Relaxed surfaces of Al6O (P3m1)

Miller indices refer to the conventional cell with roughly a = 2.8 Å, c = 43.4 Å. A slab's termination, or an adsorbate's site, needn't be the most stable one. Unless it was free, the lattice is the bulk crystal's, which may come from another functional.

A (01-16) slab (90 Al and 15 O atoms), relaxed in r2SCAN+rVV10 with the first 24 atoms held:
105
Lattice="2.8268 0 0 0 45.7012 0 0 0 24.4646" pbc="T T F"
O 0 2 10.55
O 1.413 6.533 11.596
Al 1.413 10.747 11.89
Al 0 13.233 11.908
Al 1.413 15.668 11.943
Al 0 18.11 11.976
Al 1.413 20.551 12.009
Al 0 22.999 12.04
Al 0 7.719 12.056
Al 1.413 25.437 12.074
Al 0 27.875 12.108
Al 1.413 30.316 12.142
Al 1.413 4.693 12.221
Al 0 32.757 12.175
Al 1.413 35.195 12.209
Al 0 37.629 12.245
Al 1.413 40.067 12.279
Al 0 42.513 12.311
Al 1.413 44.948 12.346
Al 0 1.622 12.402
O 1.413 8.908 12.514
O 1.413 2.787 12.868
O 0 7.32 13.915
Al 0 11.534 14.208
O 1.413 5.067 6.922
Al 1.413 9.233 7.307
Al 0 11.7 7.264
Al 1.413 14.143 7.264
Al 0 16.564 7.325
Al 1.413 19.004 7.346
Al 0 21.44 7.361
Al 1.413 23.871 7.397
Al 0 26.297 7.432
Al 1.413 3.253 7.463
Al 0 6.053 7.461
Al 1.413 28.728 7.46
Al 0 31.175 7.495
Al 1.413 33.604 7.523
Al 0 36.035 7.561
Al 1.413 38.471 7.603
Al 0 40.914 7.648
Al 1.413 43.313 7.603
Al 0 45.647 7.732
O 1.413 7.362 7.787
O 1.413 1.09 8.204
O 0 5.792 9.293
Al 0 9.977 9.588
Al 1.413 12.473 9.597
Al 0 14.909 9.625
Al 1.413 6.958 9.732
Al 1.413 17.337 9.67
Al 0 19.779 9.687
Al 1.413 22.22 9.713
Al 0 24.652 9.75
Al 1.413 27.088 9.782
Al 0 29.517 9.81
Al 1.413 31.953 9.846
Al 0 3.9 9.884
Al 0 34.386 9.881
Al 1.413 36.814 9.919
Al 0 39.255 9.965
Al 1.413 41.69 9.989
Al 0 44.108 10.01
Al 1.413 0.845 10.052
O 0 8.141 10.193
Al 1.413 13.99 14.241
Al 0 16.433 14.279
Al 1.413 18.872 14.303
Al 0 21.321 14.331
Al 1.413 8.483 14.392
Al 1.413 23.77 14.372
Al 0 26.204 14.399
Al 1.413 28.654 14.428
Al 0 31.1 14.465
Al 1.413 33.544 14.5
Al 0 35.98 14.53
Al 0 5.474 14.567
Al 1.413 38.42 14.58
Al 0 40.878 14.621
Al 1.413 43.318 14.637
Al 0 0.041 14.691
Al 1.413 2.396 14.709
O 0 9.718 14.783
O 0 3.475 15.223
O 1.413 8.187 16.291
Al 0 9.432 16.631
Al 1.413 12.261 16.605
Al 0 14.691 16.602
Al 1.413 17.171 16.631
Al 0 19.629 16.63
Al 1.413 22.091 16.68
Al 0 24.539 16.726
Al 1.413 26.983 16.741
Al 0 29.429 16.773
Al 1.413 31.882 16.816
Al 1.413 6.16 16.919
Al 0 34.341 16.85
Al 1.413 36.78 16.886
Al 0 39.208 16.945
Al 1.413 41.665 16.981
Al 0 44.104 16.983
Al 1.413 0.813 17.067
Al 0 3.295 17.125
O 1.413 10.49 17.165
O 1.413 4.293 17.517

A (0001) slab (18 Al and 3 O atoms), relaxed in r2SCAN+rVV10 with the first 16 atoms held:
21
Lattice="2.8268 0 0 -1.4134 2.4481 0 0 0 54.9016" pbc="T T F"
Al 0 1.632 12.157
O 0 1.632 14.1
Al 1.413 0.816 15.075
O 0 0 16.055
Al 0 0 17.996
Al 0 1.632 20.345
Al 1.413 0.816 22.639
Al 0 0 24.941
Al 0 1.632 27.242
Al 1.413 0.816 29.55
Al 0 0 31.847
Al 0 1.632 34.145
Al 1.413 0.816 36.446
Al 0 0 38.747
Al 0 1.632 41.045
Al 1.413 0.816 43.338
Al 1.413 0.816 6.907
Al 0 0 9.192
O 0 1.632 10.147
Al 0 0 45.627
Al 0 1.632 47.953

A (01-18) slab (90 Al and 15 O atoms), relaxed in r2SCAN+rVV10 with the first 43 atoms held:
105
Lattice="2.8268 0 0 0 47.5017 0 0 0 26.8224" pbc="T T F"
Al 1.413 24.314 11.205
Al 0 2.065 11.421
Al 0 21.875 11.413
Al 1.413 19.442 11.618
Al 1.413 47.198 11.597
O 1.413 3.27 11.771
Al 0 17.009 11.824
Al 0 44.771 11.8
Al 1.413 14.582 12.026
Al 1.413 42.333 12.007
Al 0 39.904 12.211
Al 0 12.106 12.251
O 0 7.884 12.37
Al 1.413 37.478 12.413
Al 0 35.048 12.617
Al 1.413 9.109 12.712
Al 1.413 32.616 12.822
Al 0 30.183 13.027
O 0 10.337 13.051
Al 0 6.114 13.171
Al 1.413 27.753 13.231
Al 0 25.323 13.435
Al 1.413 22.885 13.643
Al 1.413 3.074 13.651
Al 0 0.706 13.827
Al 0 20.452 13.848
O 0 4.279 14.002
Al 1.413 45.78 14.03
Al 1.413 18.018 14.054
Al 0 43.343 14.237
Al 0 15.591 14.256
Al 1.413 40.913 14.441
Al 1.413 13.115 14.481
O 1.413 8.893 14.601
Al 0 38.487 14.643
Al 1.413 36.058 14.847
Al 0 10.118 14.942
Al 0 33.625 15.052
O 1.413 11.347 15.282
Al 1.413 31.192 15.258
Al 1.413 7.123 15.402
Al 0 28.762 15.462
Al 1.413 26.333 15.665
Al 1.413 44.969 7.023
Al 0 47.291 6.965
O 1.413 0.914 7.249
Al 0 42.623 7.317
Al 1.413 40.218 7.501
Al 0 37.811 7.704
Al 1.413 35.403 7.909
Al 0 32.997 8.118
Al 1.413 30.566 8.317
Al 0 28.144 8.529
Al 1.413 25.724 8.734
Al 0 23.302 8.94
Al 1.413 1.093 9.065
Al 1.413 20.876 9.153
Al 0 18.442 9.367
Al 0 46.062 9.382
Al 1.413 16.024 9.546
O 0 2.074 9.573
Al 1.413 43.669 9.572
Al 0 13.589 9.775
Al 0 41.256 9.785
Al 1.413 38.834 9.974
O 1.413 6.94 10.095
Al 1.413 11.128 10.068
Al 0 36.426 10.18
Al 1.413 34.006 10.381
Al 0 7.974 10.526
Al 0 31.582 10.582
O 1.413 9.315 10.738
Al 1.413 29.165 10.788
Al 1.413 5.209 10.897
Al 0 26.738 10.995
Al 0 4.27 15.907
Al 0 23.896 15.873
Al 1.413 1.774 16.117
Al 1.413 21.469 16.086
O 1.413 5.307 16.214
Al 0 19.052 16.296
Al 0 46.849 16.272
Al 1.413 16.645 16.487
Al 1.413 44.383 16.509
Al 0 14.231 16.651
Al 0 41.932 16.714
O 0 9.974 16.867
Al 1.413 39.511 16.907
Al 0 37.081 17.112
Al 1.413 11.211 17.164
Al 1.413 34.638 17.315
O 0 12.435 17.458
Al 0 32.199 17.517
Al 0 8.23 17.58
Al 1.413 29.764 17.721
Al 0 27.337 17.934
Al 1.413 24.905 18.134
Al 0 22.458 18.33
Al 1.413 20.028 18.569
Al 0 17.585 18.774
Al 1.413 15.192 18.967
O 1.413 11.078 19.122
Al 0 12.414 19.309
O 1.413 13.466 19.745
Al 1.413 9.308 19.877

A (10-19) slab (90 Al and 15 O atoms), relaxed in r2SCAN+rVV10 with the first 63 atoms held:
105
Lattice="2.8268 0 0 1.4134 48.5623 0 0 0 28.8232" pbc="T T F"
Al 2.827 1.208 11.215
Al 2.827 33.615 11.231
Al 1.413 46.386 11.323
Al 1.413 17.983 11.514
Al 2.827 30.827 11.643
Al 1.413 43.658 11.766
Al 1.413 15.192 11.924
O 2.827 2.94 12.096
Al 2.827 28.036 12.054
Al 1.413 40.872 12.179
O 1.413 5.051 12.256
Al 1.413 12.4 12.334
Al 2.827 25.246 12.464
O 2.827 46.865 12.483
Al 1.413 38.077 12.587
Al 1.413 9.615 12.748
Al 2.827 22.457 12.876
Al 1.413 35.289 12.999
Al 1.413 6.782 13.137
Al 1.413 3.438 13.266
Al 2.827 19.669 13.288
Al 1.413 0.097 13.396
Al 1.413 32.505 13.413
Al 2.827 45.275 13.505
Al 2.827 16.872 13.696
Al 1.413 29.716 13.825
Al 2.827 42.547 13.947
Al 2.827 14.081 14.106
Al 1.413 26.926 14.235
O 1.413 1.829 14.278
O 2.827 3.941 14.437
Al 2.827 39.762 14.36
Al 2.827 11.289 14.516
Al 1.413 24.135 14.646
O 1.413 45.754 14.664
Al 2.827 36.966 14.769
Al 2.827 8.504 14.929
Al 1.413 21.346 15.058
Al 2.827 34.178 15.18
Al 2.827 5.671 15.318
Al 2.827 2.328 15.448
Al 1.413 18.558 15.47
Al 2.827 31.394 15.595
Al 1.413 47.549 15.578
Al 1.413 44.165 15.687
Al 1.413 15.762 15.877
Al 2.827 28.606 16.006
Al 1.413 41.436 16.129
Al 1.413 12.97 16.287
Al 2.827 25.815 16.417
O 2.827 0.718 16.46
Al 1.413 38.651 16.542
O 1.413 2.83 16.619
Al 1.413 10.179 16.698
Al 2.827 23.024 16.828
O 2.827 44.644 16.846
Al 1.413 35.855 16.95
Al 1.413 7.394 17.111
Al 2.827 20.236 17.239
Al 1.413 33.067 17.362
Al 1.413 4.56 17.5
Al 1.413 1.217 17.629
Al 2.827 17.448 17.651
Al 2.827 0.039 6.844
Al 1.413 45.85 7.297
Al 1.413 43.123 7.774
O 1.413 0.438 8.046
Al 1.413 40.278 8.206
Al 1.413 37.47 8.609
Al 1.413 2.473 9.042
Al 1.413 34.702 9.008
Al 2.827 47.506 9.109
Al 1.413 31.915 9.431
Al 2.827 44.779 9.549
Al 1.413 29.13 9.849
O 1.413 4.152 9.954
Al 2.827 42.003 9.993
Al 1.413 26.344 10.258
O 1.413 47.934 10.268
Al 2.827 39.173 10.403
Al 1.413 23.557 10.664
Al 2.827 36.382 10.812
Al 2.827 4.43 11.033
Al 1.413 20.767 11.078
Al 2.827 46.325 17.635
Al 1.413 30.289 17.809
Al 2.827 14.647 18.069
Al 1.413 27.502 18.218
Al 2.827 11.851 18.496
Al 1.413 24.711 18.629
O 2.827 48.184 18.702
O 2.827 1.79 18.784
Al 2.827 9.086 18.892
Al 1.413 21.922 19.038
Al 2.827 6.338 19.285
Al 1.413 19.134 19.445
Al 2.827 3.501 19.681
Al 2.827 0.232 19.83
Al 1.413 16.351 19.858
Al 1.413 13.555 20.292
Al 1.413 10.747 20.723
O 1.413 0.575 20.951
Al 1.413 8.017 21.111
Al 1.413 5.243 21.45
Al 1.413 2.186 21.857

A (01-17) slab (90 Al and 15 O atoms), relaxed in r2SCAN+rVV10 with the first 38 atoms held:
105
Lattice="2.8268 0 0 -1.4134 46.5458 0 0 0 25.0498" pbc="T T F"
Al 0 13.422 10.441
O 1.413 6.715 10.464
Al 1.413 10.938 10.547
Al 0 7.922 10.863
Al 1.413 4.909 11.179
O 1.413 9.133 11.261
Al 0 1.85 11.512
Al 0 46.021 11.575
Al 1.413 43.587 11.661
Al 1.413 38.706 11.839
Al 0 41.142 11.751
O 1.413 3.036 11.92
Al 0 36.273 11.924
Al 1.413 33.837 12.011
Al 0 31.397 12.1
Al 1.413 28.957 12.188
Al 0 26.52 12.275
Al 1.413 24.084 12.363
Al 1.413 19.198 12.542
Al 0 21.638 12.454
Al 0 16.757 12.631
O 0 7.616 12.74
Al 1.413 14.324 12.717
Al 0 11.84 12.823
Al 1.413 8.824 13.139
Al 0 5.81 13.455
O 0 10.034 13.538
Al 1.413 2.751 13.788
Al 0 0.377 13.851
Al 0 44.489 13.937
Al 1.413 42.044 14.028
Al 0 39.607 14.115
O 0 3.938 14.196
Al 1.413 37.175 14.2
Al 0 34.738 14.288
Al 1.413 32.298 14.376
Al 0 29.859 14.464
Al 1.413 27.422 14.552
Al 0 44.027 6.91
Al 1.413 46.351 6.957
Al 1.413 41.667 7.08
Al 1.413 36.837 7.237
Al 0 39.253 7.153
O 1.413 0.909 7.308
Al 0 34.421 7.326
Al 1.413 32.006 7.419
Al 0 29.567 7.502
Al 1.413 27.139 7.596
Al 0 24.714 7.679
Al 1.413 22.284 7.766
Al 0 19.849 7.878
Al 0 14.989 8.036
Al 1.413 17.412 7.975
O 0 5.912 8.129
Al 1.413 12.547 8.143
Al 0 10.079 8.316
Al 1.413 6.919 8.625
Al 0 4.143 8.794
O 0 8.237 8.908
Al 1.413 0.951 9.141
Al 1.413 45 9.313
Al 0 42.595 9.383
Al 1.413 40.175 9.479
O 0 2.03 9.634
Al 1.413 35.33 9.643
Al 0 37.747 9.554
Al 0 32.905 9.728
Al 1.413 30.474 9.813
Al 0 28.05 9.903
Al 1.413 25.616 9.992
Al 0 23.185 10.076
Al 1.413 20.745 10.175
Al 0 18.301 10.279
Al 1.413 15.87 10.355
Al 0 24.986 14.649
Al 1.413 22.539 14.731
Al 0 20.1 14.827
Al 1.413 17.669 14.918
O 1.413 8.55 15.048
Al 1.413 12.804 15.047
Al 0 15.244 14.992
Al 0 9.732 15.409
Al 1.413 6.623 15.816
O 1.413 10.993 15.757
Al 0 3.778 16.107
Al 1.413 1.308 16.177
Al 1.413 45.429 16.228
Al 1.413 40.516 16.435
Al 0 42.968 16.352
O 1.413 4.801 16.472
Al 0 38.092 16.509
Al 1.413 35.652 16.598
Al 0 33.201 16.686
Al 1.413 30.754 16.77
Al 0 28.314 16.856
Al 0 23.435 17.04
Al 1.413 25.878 16.958
Al 1.413 20.978 17.115
Al 0 18.535 17.233
Al 1.413 16.08 17.317
O 0 9.575 17.372
Al 0 13.681 17.398
Al 1.413 10.891 17.597
Al 0 7.774 17.993
O 0 11.933 18.085

A (0001) slab (18 Al and 3 O atoms), relaxed in r2SCAN+rVV10 with the first 15 atoms held:
21
Lattice="2.8268 0 0 -1.4134 2.4481 0 0 0 54.8478" pbc="T T F"
Al 0 0 11.556
Al 0 1.632 13.857
Al 1.413 0.816 16.165
Al 0 0 18.463
Al 0 1.632 20.761
Al 1.413 0.816 23.061
Al 0 0 25.362
Al 0 1.632 27.66
Al 1.413 0.816 29.953
Al 0 0 32.251
Al 0 1.632 34.557
Al 1.413 0.816 36.852
Al 0 0 39.082
O 0 1.632 40.035
Al 0 1.632 42.049
Al 0 1.632 6.92
Al 1.413 0.816 9.257
O 0 1.632 44.023
Al 1.413 0.816 44.976
O 0 0 45.978
Al 0 0 47.886

A (01-15) slab (90 Al and 15 O atoms), relaxed in r2SCAN+rVV10 with the first 41 atoms held:
105
Lattice="2.8268 0 0 -1.4134 44.9741 0 0 0 26.1192" pbc="T T F"
Al 0 36.016 10.91
O 0 5.662 11.015
Al 1.413 38.449 11.07
Al 0 40.89 11.227
Al 1.413 43.321 11.388
Al 0 3.792 11.544
Al 1.413 6.822 11.535
Al 0 9.855 11.525
Al 1.413 0.715 11.566
Al 1.413 12.337 11.671
Al 0 14.766 11.832
Al 1.413 17.203 11.991
O 0 1.854 12.092
O 0 7.986 12.054
Al 0 19.64 12.15
Al 1.413 22.082 12.307
Al 0 24.515 12.467
Al 1.413 26.949 12.627
Al 0 29.385 12.786
Al 1.413 31.821 12.945
Al 0 34.254 13.105
Al 1.413 36.682 13.266
O 1.413 6.328 13.371
Al 0 39.115 13.426
Al 1.413 41.557 13.583
Al 0 43.987 13.744
Al 0 1.382 13.922
Al 1.413 4.458 13.9
Al 0 7.488 13.891
Al 1.413 10.521 13.881
Al 0 13.003 14.027
Al 1.413 15.433 14.188
Al 0 17.87 14.347
O 1.413 2.521 14.448
O 1.413 8.653 14.409
Al 1.413 20.306 14.506
Al 0 22.749 14.663
Al 1.413 25.182 14.823
Al 0 27.615 14.982
Al 1.413 30.051 15.141
Al 0 32.487 15.3
Al 1.413 10.955 7.106
Al 0 13.427 7.11
Al 1.413 15.878 7.253
Al 0 18.324 7.405
Al 1.413 20.77 7.556
Al 0 23.194 7.725
Al 1.413 25.613 7.885
Al 0 28.043 8.028
Al 1.413 30.483 8.187
Al 0 32.914 8.348
Al 1.413 35.351 8.518
O 1.413 5.054 8.619
Al 0 37.787 8.671
Al 1.413 40.225 8.851
Al 0 42.624 8.944
Al 1.413 3.216 9.103
Al 0 6.01 9.201
Al 1.413 9.185 9.213
Al 1.413 44.948 9.179
Al 0 11.729 9.386
Al 1.413 14.138 9.482
O 1.413 7.309 9.595
Al 0 16.557 9.634
O 1.413 1.086 9.725
Al 1.413 18.987 9.79
Al 0 21.42 9.951
Al 1.413 23.851 10.112
Al 0 26.284 10.266
Al 1.413 28.709 10.415
Al 0 31.142 10.576
Al 1.413 33.579 10.741
Al 1.413 34.92 15.462
Al 0 37.354 15.639
O 0 7 15.728
Al 1.413 39.805 15.804
Al 0 42.241 15.947
Al 1.413 44.659 16.127
Al 1.413 2.035 16.264
Al 0 5.121 16.276
Al 1.413 8.139 16.258
Al 0 11.226 16.256
Al 1.413 13.707 16.444
Al 0 16.131 16.581
O 0 9.345 16.72
Al 1.413 18.549 16.731
O 0 3.084 16.834
Al 0 20.97 16.882
Al 1.413 23.407 17.052
Al 0 25.843 17.207
Al 1.413 28.274 17.364
Al 0 30.713 17.528
Al 1.413 33.163 17.688
Al 0 35.6 17.855
Al 1.413 38.022 18.036
O 1.413 7.692 18.121
Al 0 40.471 18.201
Al 1.413 42.902 18.33
Al 1.413 0.33 18.538
Al 0 8.917 18.544
Al 1.413 5.68 18.646
Al 0 2.812 18.724
Al 1.413 11.727 18.745
O 1.413 9.913 19.145
O 1.413 3.787 19.166

A (01-15) slab (90 Al and 15 O atoms), relaxed in r2SCAN+rVV10 with the first 37 atoms held:
105
Lattice="2.8268 0 0 -1.4134 44.9741 0 0 0 25.5933" pbc="T T F"
Al 0 24.515 10.767
Al 1.413 26.949 10.927
Al 0 29.385 11.086
Al 1.413 31.821 11.245
Al 0 34.254 11.405
Al 1.413 36.682 11.566
O 1.413 6.328 11.671
Al 0 39.115 11.726
Al 1.413 41.557 11.884
Al 0 43.987 12.044
Al 0 1.382 12.222
Al 1.413 4.458 12.2
Al 0 7.488 12.191
Al 1.413 10.521 12.182
Al 0 13.003 12.328
Al 1.413 15.433 12.488
Al 0 17.87 12.647
O 1.413 2.521 12.748
O 1.413 8.653 12.71
Al 1.413 20.306 12.806
Al 0 22.749 12.963
Al 1.413 25.182 13.123
Al 0 27.615 13.283
Al 1.413 30.051 13.442
Al 0 32.487 13.601
Al 1.413 34.92 13.761
Al 0 37.349 13.922
O 0 6.994 14.027
Al 1.413 39.782 14.082
Al 0 42.223 14.239
Al 1.413 44.653 14.4
Al 1.413 8.155 14.547
Al 0 11.187 14.537
Al 1.413 2.048 14.578
Al 0 5.125 14.556
Al 1.413 13.669 14.683
Al 0 16.099 14.844
O 1.413 5.093 6.929
Al 0 37.828 7.058
Al 1.413 40.22 7.187
Al 0 42.591 7.232
Al 1.413 3.254 7.366
Al 0 6.052 7.519
Al 1.413 9.236 7.525
Al 1.413 44.901 7.457
Al 0 11.701 7.608
Al 1.413 14.139 7.739
O 1.413 7.34 7.913
Al 0 16.554 7.925
O 1.413 1.031 7.998
Al 1.413 18.987 8.072
Al 0 21.421 8.219
Al 1.413 23.857 8.381
Al 0 26.285 8.542
Al 1.413 28.712 8.704
Al 0 31.131 8.85
Al 1.413 33.537 9.022
Al 0 35.936 9.115
O 0 5.694 9.336
Al 1.413 38.426 9.415
Al 0 40.862 9.548
Al 1.413 43.251 9.676
Al 1.413 0.691 9.83
Al 0 3.766 9.821
Al 1.413 6.84 9.832
Al 0 9.864 9.838
Al 1.413 12.357 9.978
Al 0 14.791 10.133
Al 1.413 17.211 10.305
O 0 1.804 10.377
O 0 8.001 10.353
Al 0 19.646 10.453
Al 1.413 22.085 10.603
O 0 9.351 15.009
Al 1.413 18.529 15.014
O 0 3.098 15.131
Al 0 20.971 15.164
Al 1.413 23.407 15.324
Al 0 25.83 15.479
Al 1.413 28.264 15.64
Al 0 30.695 15.806
Al 1.413 33.122 15.955
Al 0 35.564 16.095
Al 1.413 38 16.248
O 1.413 7.747 16.434
Al 0 40.524 16.547
Al 1.413 42.946 16.61
Al 1.413 0.364 16.841
Al 0 8.968 16.843
Al 1.413 5.695 16.946
Al 0 2.826 17.027
Al 1.413 11.799 16.951
Al 0 14.231 17.08
Al 1.413 16.705 17.239
O 1.413 10.001 17.427
Al 0 19.156 17.376
O 1.413 3.807 17.464
Al 1.413 21.613 17.553
Al 0 24.049 17.717
Al 1.413 26.475 17.868
Al 0 28.902 18.028
Al 1.413 31.327 18.196
Al 0 33.746 18.331
Al 1.413 36.181 18.456
Al 0 38.593 18.586

A (01-18) slab (90 Al and 15 O atoms), relaxed in r2SCAN+rVV10 with the first 40 atoms held:
105
Lattice="2.8268 0 0 0 47.5017 0 0 0 24.8638" pbc="T T F"
Al 0 31.011 10.395
Al 1.413 5.071 10.489
Al 1.413 28.578 10.6
O 0 6.3 10.829
Al 0 26.146 10.805
Al 0 2.076 10.949
Al 1.413 23.716 11.009
Al 0 21.286 11.213
Al 1.413 18.847 11.421
Al 1.413 46.539 11.429
Al 0 16.414 11.626
Al 0 44.17 11.605
O 0 0.242 11.779
Al 1.413 13.981 11.832
Al 1.413 41.743 11.808
Al 0 11.554 12.034
Al 0 39.305 12.015
Al 1.413 36.875 12.219
Al 1.413 9.078 12.259
O 1.413 4.856 12.378
Al 0 34.45 12.421
Al 1.413 32.02 12.625
Al 0 6.081 12.72
Al 0 29.588 12.83
Al 1.413 27.155 13.035
O 1.413 7.309 13.059
Al 1.413 3.086 13.179
Al 0 24.725 13.239
Al 1.413 22.295 13.443
Al 0 0.046 13.659
Al 0 19.857 13.651
Al 1.413 45.179 13.835
Al 1.413 17.423 13.856
O 1.413 1.251 14.01
Al 0 42.752 14.038
Al 0 14.99 14.062
Al 1.413 40.315 14.246
Al 1.413 12.563 14.264
Al 0 37.885 14.449
Al 0 10.087 14.489
Al 1.413 16.648 7.018
Al 0 41.96 7.037
Al 1.413 44.283 6.975
Al 0 14.279 7.165
Al 1.413 11.911 7.317
Al 1.413 39.609 7.325
O 0 45.403 7.272
Al 0 9.516 7.55
Al 0 37.209 7.51
Al 1.413 34.803 7.71
O 1.413 2.942 7.866
Al 1.413 7.107 7.856
Al 0 32.402 7.912
Al 1.413 29.99 8.126
Al 0 3.973 8.307
Al 0 27.569 8.333
O 1.413 5.3 8.513
Al 1.413 25.159 8.545
Al 1.413 1.204 8.604
Al 0 22.74 8.752
Al 1.413 20.323 8.952
Al 0 17.904 9.125
Al 0 45.53 9.101
Al 1.413 15.397 9.445
Al 1.413 43.043 9.392
O 1.413 46.632 9.545
Al 0 12.967 9.6
Al 0 40.644 9.579
Al 1.413 10.548 9.8
Al 1.413 38.234 9.793
Al 0 8.065 10.043
Al 0 35.817 9.986
O 0 3.882 10.159
Al 1.413 33.415 10.188
O 0 5.879 14.636
Al 1.413 35.465 14.65
Al 0 33.043 14.86
Al 1.413 7.067 14.953
Al 1.413 30.605 15.074
O 0 8.33 15.256
Al 0 28.175 15.264
Al 1.413 25.732 15.447
Al 0 3.994 15.497
Al 0 23.231 15.757
Al 1.413 1.173 15.927
Al 1.413 20.804 15.905
Al 0 18.36 16.115
Al 0 46.215 16.114
O 0 2.212 16.243
Al 1.413 15.941 16.339
Al 1.413 43.798 16.283
Al 0 41.355 16.524
Al 0 13.503 16.561
Al 1.413 11.092 16.749
Al 1.413 38.917 16.717
O 1.413 6.995 16.929
Al 0 36.51 16.911
Al 0 8.316 17.101
Al 1.413 34.092 17.123
Al 0 31.664 17.336
O 1.413 9.382 17.537
Al 1.413 29.254 17.533
Al 1.413 5.223 17.626
Al 0 26.859 17.696
Al 1.413 24.474 17.872

A (01-16) slab (90 Al and 15 O atoms), relaxed in r2SCAN+rVV10 with the first 41 atoms held:
105
Lattice="2.8268 0 0 0 45.7012 0 0 0 25.1567" pbc="T T F"
Al 1.413 10.747 10.618
Al 0 13.233 10.636
Al 1.413 15.668 10.671
Al 0 18.11 10.704
Al 1.413 20.551 10.737
Al 0 7.719 10.784
Al 0 22.999 10.768
Al 1.413 25.437 10.803
Al 0 27.875 10.837
Al 1.413 4.693 10.949
Al 1.413 30.316 10.87
Al 0 32.757 10.903
Al 1.413 35.195 10.938
Al 0 37.629 10.973
Al 1.413 40.067 11.008
Al 0 42.513 11.039
Al 0 1.622 11.13
Al 1.413 44.948 11.074
O 1.413 8.908 11.242
O 1.413 2.787 11.596
O 0 7.32 12.643
Al 0 11.534 12.936
Al 1.413 14.02 12.954
Al 0 16.455 12.99
Al 1.413 18.897 13.022
Al 1.413 8.506 13.102
Al 0 21.338 13.056
Al 1.413 23.786 13.087
Al 0 26.224 13.121
Al 1.413 28.662 13.155
Al 0 31.103 13.188
Al 1.413 33.544 13.222
Al 0 5.48 13.267
Al 0 35.982 13.256
Al 1.413 38.416 13.292
Al 0 40.854 13.326
Al 0 0.034 13.392
Al 1.413 2.409 13.448
Al 1.413 43.3 13.357
O 0 9.695 13.56
O 0 3.573 13.915
O 1.413 45.083 7.847
O 0 5.903 7.937
Al 0 10.032 8.345
Al 1.413 12.489 8.3
Al 0 14.923 8.31
Al 0 4.103 8.436
Al 1.413 17.341 8.369
Al 0 19.785 8.389
Al 1.413 22.221 8.419
Al 1.413 6.881 8.497
Al 0 24.652 8.454
Al 1.413 27.082 8.486
Al 0 29.517 8.515
Al 0 43.988 8.468
Al 1.413 31.964 8.552
Al 0 34.392 8.589
Al 1.413 36.826 8.612
Al 0 39.241 8.649
Al 1.413 41.636 8.675
O 0 8.162 8.849
Al 1.413 0.75 8.969
O 0 1.829 9.15
O 1.413 6.568 10.329
O 1.413 8.124 14.983
Al 1.413 12.363 15.224
Al 0 14.805 15.283
Al 1.413 17.237 15.322
Al 0 19.672 15.348
Al 0 9.293 15.429
Al 1.413 22.119 15.374
Al 0 24.565 15.415
Al 1.413 26.996 15.444
Al 0 29.445 15.472
Al 1.413 31.894 15.51
Al 0 34.346 15.542
Al 1.413 6.248 15.579
Al 1.413 36.786 15.58
Al 0 39.228 15.621
Al 1.413 41.667 15.657
Al 0 44.116 15.678
Al 1.413 0.854 15.757
Al 0 3.202 15.778
O 1.413 10.51 15.842
O 1.413 4.324 16.236
O 0 8.97 17.364
Al 0 13.08 17.626
Al 1.413 15.506 17.644
Al 1.413 10.264 17.682
Al 0 17.979 17.675
Al 1.413 20.431 17.673
Al 0 22.895 17.726
Al 1.413 25.341 17.773
Al 0 27.785 17.789
Al 1.413 30.225 17.818
Al 0 7.07 17.914
Al 0 32.677 17.859
Al 1.413 35.131 17.894
Al 0 37.581 17.928
Al 1.413 40.011 17.993
Al 0 42.475 18.008
Al 1.413 44.933 18.027
Al 0 1.689 18.155
Al 1.413 4.44 18.16
O 0 11.294 18.211

A (01-19) slab (90 Al and 15 O atoms), relaxed in r2SCAN+rVV10 with the first 42 atoms held:
105
Lattice="2.8268 0 0 -1.4134 48.5623 0 0 0 24.7921" pbc="T T F"
Al 1.413 40.298 10.343
Al 0 6.03 10.392
Al 1.413 22.261 10.37
O 1.413 7.273 10.675
Al 0 19.834 10.689
Al 0 37.88 10.659
Al 1.413 3.059 10.988
Al 1.413 17.413 11.006
Al 1.413 35.466 10.972
Al 0 14.992 11.323
Al 0 33.049 11.287
Al 0 0.045 11.607
Al 1.413 12.577 11.637
Al 1.413 30.628 11.604
O 1.413 1.265 11.902
Al 0 28.208 11.92
Al 0 46.249 11.892
Al 0 10.114 11.975
Al 1.413 25.789 12.236
Al 1.413 43.834 12.206
O 0 5.901 12.288
Al 0 41.409 12.525
Al 1.413 7.141 12.573
Al 0 23.371 12.551
Al 1.413 38.991 12.84
O 0 8.384 12.856
Al 1.413 20.945 12.871
Al 0 4.17 13.17
Al 0 18.524 13.188
Al 0 36.577 13.154
Al 1.413 16.102 13.505
Al 1.413 34.159 13.469
Al 1.413 1.156 13.789
Al 0 13.688 13.819
Al 0 31.739 13.785
O 0 2.376 14.084
Al 1.413 29.318 14.102
Al 1.413 47.36 14.074
Al 1.413 11.224 14.157
Al 0 26.9 14.418
Al 0 44.945 14.388
O 1.413 7.012 14.47
Al 0 12.768 6.959
Al 1.413 46.188 7.246
Al 1.413 10.353 7.313
Al 1.413 28.259 7.304
Al 0 43.877 7.417
O 0 47.317 7.511
Al 0 25.887 7.564
Al 0 7.93 7.673
Al 1.413 23.517 7.835
Al 1.413 41.552 7.817
O 0 3.772 7.871
Al 0 21.16 8.141
Al 0 39.163 8.124
Al 1.413 4.823 8.263
O 0 6.158 8.406
Al 1.413 36.776 8.444
Al 1.413 18.773 8.498
Al 0 2.076 8.694
Al 0 16.363 8.814
Al 0 34.366 8.759
Al 1.413 13.988 9.041
Al 1.413 31.958 9.086
Al 0 47.506 9.332
Al 0 29.561 9.358
Al 0 11.511 9.457
O 0 0.067 9.72
Al 1.413 45.042 9.726
Al 1.413 9.012 9.819
Al 1.413 27.082 9.772
Al 0 42.669 10.023
O 1.413 4.824 10.117
Al 0 24.658 10.056
Al 0 8.22 14.749
Al 1.413 24.49 14.736
Al 1.413 42.544 14.739
O 1.413 9.493 15.002
Al 0 22.063 15.019
Al 0 40.106 15.034
Al 1.413 37.681 15.312
Al 1.413 5.178 15.432
Al 1.413 19.546 15.438
Al 0 17.133 15.715
Al 0 35.214 15.729
Al 0 2.383 16.001
Al 1.413 32.805 15.989
Al 1.413 14.706 16.061
O 1.413 3.435 16.269
Al 0 30.41 16.308
Al 0 48.505 16.3
Al 0 12.314 16.374
Al 1.413 28.012 16.635
Al 1.413 46.105 16.575
O 0 8.228 16.727
Al 1.413 9.558 16.843
Al 0 25.64 16.947
Al 0 43.697 16.958
O 0 10.639 17.236
Al 1.413 23.257 17.233
Al 1.413 41.29 17.264
Al 0 6.493 17.504
Al 0 20.881 17.478
Al 0 38.912 17.522
Al 1.413 36.539 17.796
